Relaxed surfaces of MgAlAu (P4/nmm)

Miller indices refer to the conventional cell with roughly a = 4.0 Å, c = 6.5 Å. A slab's termination, or an adsorbate's site, needn't be the most stable one. Unless it was free, the lattice is the bulk crystal's, which may come from another functional.

A (001) slab (4 Al, 4 Au and 4 Mg atoms), relaxed in r2SCAN:
12
Lattice="3.9783 0 0 0 3.9783 0 0 0 26.4671" pbc="T T F"
Mg 0.995 0.995 7.334
Au 2.984 2.984 8.047
Al 2.984 0.995 9.734
Al 0.995 2.984 9.734
Au 0.995 0.995 11.394
Mg 2.984 2.984 12.318
Mg 0.995 0.995 14.149
Au 2.984 2.984 15.073
Al 2.984 0.995 16.733
Al 0.995 2.984 16.733
Au 0.995 0.995 18.42
Mg 2.984 2.984 19.133
